Relaxed structures: Fd-3m LaNi2(110) on I-42m Cu2ZnGeS4(110)

2 cells of LaNi2(110) on 2 of Cu2ZnGeS4(110), with [001] along [1-10]; the film is strained by +2.8% and +2.3% in the plane and −2.7% along its normal. The learned potential PET-MAD placed the film on the substrate, for up to three pairs of terminations. DFT then relaxed up to 6 Å on each side of the interface, with the rest of the substrate held and the rest of the film rigid, and the same atoms of each slab alone.

The interface (24 Cu, 12 Ge, 20 La, 40 Ni, 48 S and 12 Zn atoms), relaxed in r2SCAN+rVV10:
156
Lattice="4.2816 6.0871 0 -8.6539 6.0871 0 0 0 48" pbc="T T F"
S -7.702 5.562 6.644
S -1.234 5.562 6.644
Cu -0.775 3.652 7.376
Cu -2.962 9.739 7.376
S -4.364 5.486 8.481
S 2.104 5.486 8.481
Ge -2.177 6.004 8.535
Ge -4.363 12.091 8.535
S -0.021 2.22 8.734
S -2.207 8.307 8.734
Zn -4.537 3.352 9.138
Zn 1.931 3.352 9.138
Cu -5.37 5.988 10.448
Cu 1.097 5.988 10.448
S -7.574 5.361 10.458
S -1.106 5.361 10.458
Cu -1.104 3.1 10.56
S -5.399 8.328 10.625
S 1.069 8.328 10.625
Cu -3.29 9.187 10.56
Zn 0 0 12.4
S 0.002 2.342 12.4
Ge -4.327 3.043 12.4
Ge 2.141 3.044 12.4
S -4.389 5.294 12.4
S 2.079 5.294 12.4
Zn -2.186 6.087 12.4
S -2.184 8.429 12.4
S -3.226 2.269 14.205
S -5.413 8.357 14.205
Cu -1.093 3.043 14.261
S -7.553 5.313 14.317
S -1.086 5.313 14.317
Cu -5.42 6.087 14.261
Cu 1.048 6.087 14.261
Cu -3.279 9.131 14.261
Ge 0 0 16.122
S -0.062 2.25 16.122
Zn -4.327 3.044 16.122
Zn 2.141 3.044 16.122
S -4.325 5.385 16.122
S 2.143 5.385 16.122
Ge -2.186 6.087 16.122
S -2.248 8.337 16.122
S -7.553 5.313 17.926
S -1.086 5.313 17.926
S -3.226 2.269 18.038
Cu -1.093 3.043 17.982
Cu -5.42 6.087 17.982
Cu 1.048 6.087 17.982
S -5.413 8.357 18.038
Cu -3.279 9.131 17.982
Zn 0 0 19.843
S 0.002 2.342 19.843
Ge -4.327 3.044 19.843
Ge 2.141 3.044 19.843
S -4.389 5.294 19.843
S 2.079 5.294 19.843
Zn -2.186 6.087 19.843
S -2.184 8.429 19.843
S -3.226 2.269 21.647
S -5.413 8.357 21.647
Cu -1.093 3.043 21.703
Cu -5.42 6.087 21.703
Cu 1.048 6.087 21.703
Cu -3.279 9.131 21.703
S -7.553 5.313 21.759
S -1.086 5.313 21.759
Ge 4.259 6.102 23.502
Zn -0.11 9.126 23.509
S -0.058 2.268 23.6
S -4.349 5.375 23.629
S 2.117 5.396 23.569
Ge -2.177 6.042 23.627
S -2.285 8.305 23.573
Zn -6.495 9.141 23.572
S 1.023 8.317 25.344
S -3.315 11.42 25.317
Cu -1.091 2.923 25.505
S -1.123 5.239 25.486
Cu 1.033 6.027 25.492
Cu -5.421 6.108 25.499
S -5.446 8.357 25.47
Cu -3.321 9.122 25.454
Zn 3.761 6.308 26.592
S -2.015 8.399 27.157
Ge -4.121 3.09 27.259
S 2.007 5.073 27.342
Zn -1.935 6.099 27.627
S -0.679 2.206 27.695
S -5.154 5.384 27.663
Ge -5.961 8.954 27.65
Cu 0.732 2.903 29.234
Cu -3.7 5.98 29.224
S -4.168 10.001 29.618
S 0.189 6.857 29.696
La -1.466 9.253 29.848
La -2.238 3.511 29.932
La 2.916 6.267 29.888
La -6.499 6.499 30.018
Ni -1.793 6.375 30.514
Ni 0.365 4.86 30.68
Ni -3.987 7.973 30.682
Ni -6.138 9.496 30.726
Ni 0.327 2.602 31.651
Ni -4.024 5.672 31.653
Ni 0.38 7.332 31.774
Ni -3.928 10.369 31.761
Ni -1.771 1.937 32.8
Ni -3.954 3.463 32.826
Ni -6.081 4.96 32.815
Ni -8.279 6.488 32.816
La -2.328 8.05 32.937
La -1.363 4.905 32.951
La 1.973 5.065 32.969
La -5.659 7.976 32.992
Ni 0.337 2.65 34.151
Ni -3.974 5.705 34.165
Ni 0.342 7.257 34.2
Ni -3.963 10.286 34.191
La -2.338 3.395 35.433
Ni 0.368 4.949 35.433
La -6.665 6.438 35.433
Ni -1.8 6.458 35.434
La 3.07 6.488 35.434
Ni -3.959 7.992 35.433
Ni -6.127 9.502 35.434
La -1.257 9.531 35.434
Ni 0.377 2.659 36.685
Ni -3.95 5.703 36.685
Ni 0.352 7.226 36.684
Ni -3.975 10.269 36.684
Ni -1.777 1.898 37.993
Ni -3.938 3.421 37.991
Ni -6.104 4.942 37.993
La -1.283 4.89 37.974
La 2.017 4.987 37.971
Ni -8.265 6.465 37.991
La -5.61 7.933 37.974
La -2.31 8.031 37.971
Ni 0.314 2.57 39.086
Ni -4.013 5.614 39.086
Ni 0.415 7.313 39.081
Ni -3.912 10.357 39.081
Ni 0.364 4.936 40.286
Ni -1.802 6.46 40.286
Ni -3.963 7.98 40.286
Ni -6.129 9.504 40.286
La 2.894 6.241 41.048
La -1.433 9.285 41.048
La -2.17 3.645 41.054
La -6.497 6.688 41.054
Ni 0.406 2.702 41.33
Ni -3.921 5.746 41.33
Ni 0.319 7.174 41.321
Ni -4.008 10.218 41.321

The strained slab of Fd-3m LaNi2(110) alone (20 La and 40 Ni atoms), relaxed in r2SCAN+rVV10:
60
Lattice="4.2816 6.0871 0 -8.6539 6.0871 0 0 0 25.6" pbc="T T F"
La -6.601 6.891 7.228
La -2.28 3.731 7.272
La 2.749 6.227 7.253
La -1.643 9.385 7.265
Ni 0.321 4.936 7.812
Ni -1.822 6.49 7.808
Ni -4.008 7.987 7.813
Ni -6.146 9.533 7.816
Ni 0.274 2.592 8.632
Ni -4.049 5.638 8.63
Ni 0.372 7.318 8.63
Ni -3.959 10.373 8.64
Ni -1.814 1.904 9.767
Ni -3.98 3.435 9.77
Ni -6.143 4.959 9.768
Ni -8.305 6.481 9.764
La -1.292 4.92 10.058
La 1.955 4.947 10.073
La -5.585 7.961 10.067
La -2.328 7.987 10.057
Ni 0.308 2.608 11.181
Ni -4.022 5.66 11.182
Ni 0.36 7.283 11.18
Ni -3.97 10.331 11.18
La -2.384 3.409 12.449
Ni 0.323 4.963 12.449
La -6.711 6.452 12.449
Ni -1.845 6.472 12.449
La 3.024 6.502 12.45
Ni -4.004 8.006 12.449
Ni -6.172 9.516 12.449
La -1.303 9.545 12.45
Ni 0.332 2.674 13.7
Ni -3.995 5.717 13.7
Ni 0.307 7.24 13.699
Ni -4.02 10.283 13.699
Ni -1.823 1.912 15.009
Ni -3.983 3.436 15.007
La -1.329 4.904 14.99
Ni -6.15 4.956 15.009
La 1.972 5.002 14.987
Ni -8.31 6.479 15.007
La -5.656 7.947 14.99
La -2.355 8.045 14.987
Ni 0.268 2.584 16.101
Ni -4.059 5.628 16.101
Ni 0.369 7.327 16.096
Ni -3.958 10.371 16.096
Ni 0.319 4.95 17.301
Ni -1.847 6.474 17.302
Ni -4.008 7.994 17.301
Ni -6.174 9.518 17.302
La -2.216 3.659 18.07
La 2.848 6.255 18.064
La -6.543 6.702 18.07
La -1.479 9.299 18.064
Ni 0.361 2.716 18.345
Ni -3.966 5.76 18.345
Ni 0.274 7.189 18.337
Ni -4.053 10.232 18.337

The interface (24 Cu, 12 Ge, 20 La, 40 Ni, 48 S and 12 Zn atoms), relaxed in r2SCAN+rVV10:
156
Lattice="4.2816 6.0871 0 -8.6539 6.0871 0 0 0 48" pbc="T T F"
S -7.702 5.562 6.893
S -1.234 5.562 6.893
Cu -0.775 3.652 7.625
Cu -2.962 9.739 7.625
S -4.364 5.486 8.729
S 2.104 5.486 8.729
Ge -2.177 6.004 8.784
Ge -4.363 12.091 8.784
S -0.021 2.22 8.982
S -2.207 8.307 8.982
Zn -4.537 3.352 9.387
Zn 1.931 3.352 9.387
S -7.574 5.361 10.707
S -1.106 5.361 10.707
Cu -5.37 5.988 10.697
Cu 1.097 5.988 10.697
Cu -1.104 3.1 10.809
Cu -3.29 9.187 10.809
S -5.399 8.328 10.874
S 1.069 8.328 10.874
Zn 0 0 12.649
S 0.002 2.342 12.649
Ge -4.327 3.043 12.649
Ge 2.141 3.044 12.649
S -4.389 5.294 12.649
S 2.079 5.294 12.649
Zn -2.186 6.087 12.649
S -2.184 8.429 12.649
S -3.226 2.269 14.454
Cu -1.093 3.043 14.51
Cu -5.42 6.087 14.51
Cu 1.048 6.087 14.51
S -5.413 8.357 14.454
Cu -3.279 9.131 14.51
S -7.553 5.313 14.566
S -1.086 5.313 14.566
Ge 0 0 16.37
S -0.062 2.25 16.37
Zn -4.327 3.044 16.37
Zn 2.141 3.044 16.37
S -4.325 5.385 16.37
S 2.143 5.385 16.37
Ge -2.186 6.087 16.37
S -2.248 8.337 16.37
Cu -1.093 3.043 18.231
S -7.553 5.313 18.175
S -1.086 5.313 18.175
Cu -5.42 6.087 18.231
Cu 1.048 6.087 18.231
Cu -3.279 9.131 18.231
S -3.226 2.269 18.287
S -5.413 8.357 18.287
Zn 0 0 20.091
S 0.002 2.342 20.091
Ge -4.327 3.044 20.091
Ge 2.141 3.044 20.091
S -4.389 5.294 20.091
S 2.079 5.294 20.091
Zn -2.186 6.087 20.091
S -2.184 8.429 20.091
S -3.226 2.269 21.896
S -5.413 8.357 21.896
Cu -1.093 3.043 21.952
S -7.553 5.313 22.008
S -1.086 5.313 22.008
Cu -5.42 6.087 21.952
Cu 1.048 6.087 21.952
Cu -3.279 9.131 21.952
Zn 2.094 3.043 23.748
Zn -0.091 9.152 23.721
Ge -0.021 0.026 23.8
S -4.34 5.378 23.843
S 2.127 5.376 23.799
S -2.248 8.295 23.803
S -0.109 2.285 23.899
Ge -2.166 6.028 23.876
S -3.152 2.252 25.531
Cu 0.953 6.083 25.613
S -5.409 8.273 25.559
Cu -3.327 9.099 25.61
S -3.295 11.382 25.582
S -1.188 5.368 25.793
Cu -5.419 6.016 25.779
Cu -1.033 3.083 25.908
Ge -0.071 9.098 27.214
S 2.033 5.177 27.411
Ge -6.521 8.948 27.407
S -2.22 8.601 27.53
S -4.311 5.295 27.665
Zn -4.275 11.733 27.685
S -0.087 2.143 27.855
Zn -1.939 6.269 28.276
Cu -6.421 4.882 28.458
Cu 0.089 4.768 28.646
S 0.747 8.088 29.021
S -5.277 8.457 29.287
Ni -4.265 5.938 29.769
Ni -4.101 10.278 29.82
Ni 0.186 2.696 29.948
Ni -0.379 6.591 30.089
La 2.598 6.196 30.208
La -2.173 3.89 30.539
La -1.459 9.252 30.721
La -6.948 6.493 30.889
Ni 2.346 3.373 31.015
Ni -4.217 8.002 31.221
Ni 0.379 4.753 31.27
Ni -2.34 6.552 31.274
Ni 0.105 2.536 32.347
Ni -4.35 5.645 32.288
Ni 0.154 7.257 32.335
Ni -4.148 10.327 32.321
Ni -2.02 1.936 33.447
Ni 0.171 0.374 33.534
Ni -4.167 3.427 33.45
Ni -6.354 4.932 33.526
La -1.447 4.929 33.541
La 1.864 5.1 33.458
La -5.85 8.065 33.512
La -2.595 8.01 33.592
Ni 0.157 2.684 34.803
Ni -4.192 5.701 34.769
Ni 0.125 7.26 34.793
Ni -4.203 10.289 34.8
La -2.557 3.415 36.027
Ni 2.309 3.435 36.027
Ni 0.15 4.97 36.027
La -6.884 6.459 36.027
Ni -2.018 6.479 36.027
La 2.851 6.508 36.028
Ni -4.177 8.013 36.027
La -1.476 9.552 36.028
Ni 0.13 2.629 37.287
Ni -4.197 5.673 37.287
Ni 0.174 7.291 37.286
Ni -4.153 10.334 37.286
La -1.457 4.959 38.403
La 1.772 4.952 38.405
La -5.784 8.003 38.403
La -2.555 7.995 38.405
Ni 0.177 0.394 38.674
Ni -1.99 1.914 38.675
Ni -4.15 3.438 38.674
Ni -6.317 4.958 38.675
Ni 0.106 2.586 39.825
Ni -4.221 5.629 39.825
Ni 0.203 7.325 39.824
Ni -4.124 10.369 39.824
Ni 2.316 3.432 40.675
Ni 0.151 4.956 40.672
Ni -2.011 6.475 40.675
Ni -4.176 7.999 40.672
La -2.369 3.678 41.168
La 2.669 6.243 41.164
La -6.696 6.721 41.168
La -1.658 9.286 41.164

The strained slab of Fd-3m LaNi2(110) alone (20 La and 40 Ni atoms), relaxed in r2SCAN+rVV10:
60
Lattice="4.2816 6.0871 0 -8.6539 6.0871 0 0 0 25.6" pbc="T T F"
La -1.472 5.179 6.687
La -6.095 7.67 7.267
Ni -3.831 10.901 7.857
Ni 0.756 8.209 7.955
Ni 0.382 3.432 8.245
Ni -3.615 6.256 8.255
La 3.131 6.802 8.3
La -1.37 9.987 8.305
Ni 0.497 5.762 8.377
Ni -1.462 7.176 8.39
Ni -3.922 8.554 8.543
Ni 2.657 3.901 8.56
La -2.098 4.124 9.925
Ni 0.245 7.456 10.094
Ni -4.204 10.338 10.133
Ni 0.073 2.334 10.204
Ni -4.514 5.559 10.213
La -5.927 7.877 10.892
La 1.406 4.932 11.048
La -2.527 7.705 11.053
Ni 0.056 0.227 11.331
Ni -2.013 1.748 11.345
Ni -4.36 3.398 11.347
Ni -6.497 4.83 11.332
Ni 0.118 2.647 12.531
Ni -4.234 5.709 12.535
Ni 0.047 7.173 12.508
Ni -4.327 10.151 12.494
La -2.611 3.385 13.679
Ni 2.255 3.405 13.68
Ni 0.096 4.939 13.679
La -6.938 6.428 13.679
Ni -2.072 6.449 13.68
La 2.797 6.478 13.68
Ni -4.231 7.983 13.679
La -1.53 9.522 13.68
Ni 0.076 2.599 14.939
Ni -4.251 5.643 14.939
Ni 0.12 7.26 14.939
Ni -4.207 10.304 14.939
La -1.511 4.929 16.055
La 1.718 4.921 16.058
La -5.838 7.972 16.055
La -2.609 7.965 16.058
Ni 0.124 0.364 16.326
Ni -2.044 1.884 16.328
Ni -4.203 3.407 16.326
Ni -6.371 4.927 16.328
Ni 0.052 2.556 17.478
Ni -4.275 5.599 17.478
Ni 0.149 7.295 17.476
Ni -4.178 10.338 17.476
Ni 2.262 3.402 18.327
Ni 0.097 4.925 18.325
Ni -2.065 6.445 18.327
Ni -4.23 7.969 18.325
La -2.422 3.648 18.821
La 2.615 6.213 18.817
La -6.749 6.691 18.821
La -1.712 9.256 18.817
